Relaxed structures: P42/mnm TaO2(100) on P-3m1 MgI2(01-11)

7 cells of TaO2(100) on 3 of MgI2(01-11), with [013] along [10-1-1]; the film is strained by +1.4% and −3.5% in the plane and +1.6% along its normal. The learned potential PET-MAD placed the film on the substrate, for up to three pairs of terminations. DFT then relaxed up to 6 Å on each side of the interface, with the rest of the substrate held and the rest of the film rigid, and the same atoms of each slab alone.

The interface (36 I, 18 Mg, 70 O and 35 Ta atoms), relaxed in r2SCAN+rVV10:
159
Lattice="6.233 7.7549 0 -6.233 7.7549 0 0 0 44.8" pbc="T T F"
I -4.16 10.251 6.922
I -0.004 10.251 6.922
I 4.151 10.251 6.922
Mg -0.005 0.804 7.733
Mg -2.083 8.559 7.733
Mg 2.072 8.559 7.733
I -4.156 6.412 7.817
I -0.001 6.412 7.817
I 4.154 6.412 7.817
I 0.002 0.995 10.554
I -2.075 8.75 10.554
I 2.08 8.75 10.554
Mg -4.155 6.682 10.715
Mg 0 6.682 10.715
Mg 4.155 6.682 10.715
I -2.076 4.665 10.998
I 2.079 4.665 10.998
I 0.002 12.421 10.998
I -4.155 7.042 13.616
I 0 7.042 13.616
I 4.155 7.042 13.616
Mg -2.078 5.01 13.905
Mg 2.078 5.01 13.905
Mg 0 12.765 13.905
I 0 2.978 14.195
I -2.078 10.733 14.195
I 2.078 10.733 14.195
I -2.078 5.372 16.803
I 2.078 5.372 16.803
I 0 13.127 16.803
Mg 0 3.34 17.093
Mg -2.078 11.095 17.093
Mg 2.078 11.095 17.093
I -4.155 9.063 17.383
I 0 9.063 17.383
I 4.155 9.063 17.383
I 0.012 3.732 19.943
I 2.069 11.498 19.928
I -2.074 11.558 19.934
Mg -4.083 9.471 20.245
Mg -0.05 9.435 20.285
Mg 4.128 9.502 20.302
I -2.102 7.518 20.672
I -0.024 15.189 20.847
I 2.107 7.48 21.023
I -4.199 10.262 23.092
I 0.031 10.331 23.054
I 4.208 10.259 23.128
Mg 0.031 0.509 23.54
Mg 2.092 8.561 23.8
I -0.451 6.708 24.268
I -4.215 6.135 24.479
Mg -2.395 8.678 24.603
I -1.69 12.881 25.181
O 2.796 7.657 25.377
O 5.721 8.259 25.41
O -3.782 8.957 26.015
O -1.4 9.699 26.025
O 1.733 10.896 25.981
O -1.922 4.097 26.109
O 1.052 4.861 26.194
Ta 1.923 6.558 26.717
Ta 0.018 10.816 26.714
Ta 0.697 0.924 26.875
Ta -0.665 5.164 26.946
Ta 4.442 7.47 26.893
Ta -3.608 4.568 27.157
Ta -2.834 9.976 27.485
O -2.354 6.059 27.661
O 0.183 6.944 27.73
O 0.716 12.44 27.673
O -1.022 1.451 27.795
O 1.464 2.468 27.882
O 2.764 8.052 27.885
O -1.513 11.358 27.947
O -4.876 7.511 28.226
O 0.489 9.653 28.191
O 2.325 5.416 28.349
O 4.96 6.347 28.383
O -0.448 4.137 28.523
O 3.086 10.981 28.465
O -2.189 8.615 28.566
Ta -3.212 6.884 29.324
Ta 2.189 9.261 29.345
Ta 0.623 13.649 29.312
Ta -1.435 2.508 29.445
Ta 1.507 3.796 29.367
Ta -0.264 8.12 29.364
Ta -2.318 12.488 29.364
O -1.304 6.569 30.318
O 0.34 2.148 30.353
O 1.358 7.6 30.365
O 3.973 8.742 30.395
O -0.383 12.108 30.376
O -3.993 5.381 30.474
O -3.14 10.97 30.531
O 0.003 14.889 30.827
O -1.764 3.801 30.89
O 0.898 4.858 30.943
O 3.59 5.96 30.944
O -3.599 8.193 30.857
O -0.873 9.3 30.879
O 1.801 10.354 30.996
Ta -0.855 5.325 31.888
Ta 1.816 6.433 31.888
Ta 4.487 7.541 31.888
Ta -5.308 8.649 31.888
Ta -2.636 9.756 31.888
Ta 0.035 10.864 31.888
Ta 2.706 11.972 31.888
O -0.825 1.357 32.893
O 1.846 2.465 32.893
O -2.606 5.788 32.893
O 0.065 6.896 32.893
O 2.737 8.004 32.893
O -1.716 11.327 32.893
O 0.956 12.435 32.893
O -0.391 4.15 33.433
O 2.281 5.258 33.433
O 4.952 6.366 33.433
O -4.843 7.474 33.433
O -2.171 8.582 33.433
O 0.5 9.689 33.433
O 3.171 10.797 33.433
Ta -1.292 2.536 34.395
Ta 1.379 3.643 34.395
Ta -3.073 6.967 34.395
Ta -0.402 8.075 34.395
Ta 2.269 9.183 34.395
Ta -2.183 12.506 34.395
Ta 0.489 13.614 34.395
O 0.502 1.972 35.352
O -3.95 5.296 35.352
O -1.279 6.404 35.352
O 1.392 7.511 35.352
O 4.064 8.619 35.352
O -3.06 10.835 35.352
O -0.388 11.943 35.352
O -1.664 3.502 36.149
O 1.008 4.61 36.149
O 3.679 5.717 36.149
O -3.445 7.933 36.149
O -0.773 9.041 36.149
O 1.898 10.149 36.149
O 0.117 14.58 36.149
Ta -0.818 5.247 36.783
Ta 1.853 6.355 36.783
Ta 4.525 7.463 36.783
Ta -5.27 8.57 36.783
Ta -2.599 9.678 36.783
Ta 0.073 10.786 36.783
Ta 2.744 11.894 36.783
O -0.563 0.714 37.98
O -2.344 5.145 37.98
O 0.328 6.253 37.98
O 2.999 7.361 37.98
O -4.125 9.576 37.98
O -1.453 10.684 37.98
O 1.218 11.792 37.98

The strained slab of P42/mnm TaO2(100) alone (70 O and 35 Ta atoms), relaxed in r2SCAN+rVV10:
105
Lattice="6.233 7.7549 0 -6.233 7.7549 0 0 0 25.6" pbc="T T F"
O 3.341 6.777 6.537
O -0.209 15.22 6.818
O -2.021 4.4 6.942
O 0.828 5.184 6.944
O -3.75 8.886 6.893
O -1.284 9.912 6.869
O 1.683 11.12 6.869
Ta 1.956 6.59 7.826
Ta -5.364 8.629 7.805
Ta 0.059 10.846 7.78
Ta -0.721 5.233 7.993
Ta 4.402 7.5 8.039
Ta -3.602 4.561 8.196
Ta -2.752 9.988 8.269
O 2.623 8.339 8.527
O -0.905 1.518 8.614
O 1.541 2.605 8.641
O 0.041 7.037 8.596
O -1.622 11.604 8.619
O 0.695 12.58 8.6
O -2.411 6.119 8.659
O 2.26 5.373 9.313
O -4.852 7.558 9.25
O 0.453 9.756 9.261
O 3.11 10.987 9.407
O -0.436 4.101 9.457
O 4.947 6.395 9.462
O -2.173 8.684 9.459
Ta 1.524 3.711 10.326
Ta -3.191 6.925 10.334
Ta -0.239 8.114 10.343
Ta 2.234 9.252 10.325
Ta -2.309 12.447 10.335
Ta 0.638 13.655 10.329
Ta -1.425 2.448 10.381
O 0.392 2.064 11.242
O -1.276 6.557 11.263
O 1.4 7.57 11.301
O 3.994 8.668 11.343
O -0.398 12.054 11.265
O -3.938 5.383 11.446
O -3.096 10.918 11.468
O -1.743 3.738 11.838
O -3.56 8.175 11.843
O -0.858 9.277 11.829
O 0.037 14.83 11.833
O 0.905 4.834 11.861
O 3.595 5.923 11.884
O 1.801 10.369 11.908
Ta -0.839 5.295 12.861
Ta 1.832 6.403 12.861
Ta 4.504 7.511 12.861
Ta -5.291 8.618 12.861
Ta -2.62 9.726 12.861
Ta 0.051 10.834 12.861
Ta 2.723 11.942 12.861
O -0.809 1.327 13.865
O 1.862 2.434 13.865
O -2.59 5.758 13.865
O 0.082 6.866 13.865
O 2.753 7.974 13.865
O -1.699 11.297 13.865
O 0.972 12.405 13.865
O -0.374 4.12 14.405
O 2.297 5.228 14.405
O 4.968 6.336 14.405
O -4.826 7.444 14.405
O -2.155 8.551 14.405
O 0.516 9.659 14.405
O 3.187 10.767 14.405
Ta -1.276 2.506 15.367
Ta 1.395 3.613 15.367
Ta -3.057 6.937 15.367
Ta -0.385 8.045 15.367
Ta 2.286 9.153 15.367
Ta -2.166 12.476 15.367
Ta 0.505 13.584 15.367
O 0.518 1.942 16.324
O -3.934 5.266 16.324
O -1.263 6.373 16.324
O 1.409 7.481 16.324
O 4.08 8.589 16.324
O -3.043 10.805 16.324
O -0.372 11.913 16.324
O -1.648 3.472 17.121
O 1.024 4.58 17.121
O 3.695 5.687 17.121
O -3.428 7.903 17.121
O -0.757 9.011 17.121
O 1.914 10.119 17.121
O 0.133 14.55 17.121
Ta -0.802 5.217 17.756
Ta 1.87 6.325 17.756
Ta 4.541 7.433 17.756
Ta -5.254 8.54 17.756
Ta -2.582 9.648 17.756
Ta 0.089 10.756 17.756
Ta 2.76 11.864 17.756
O -0.547 0.683 18.953
O -2.328 5.115 18.953
O 0.344 6.223 18.953
O 3.015 7.33 18.953
O -4.108 9.546 18.953
O -1.437 10.654 18.953
O 1.234 11.762 18.953
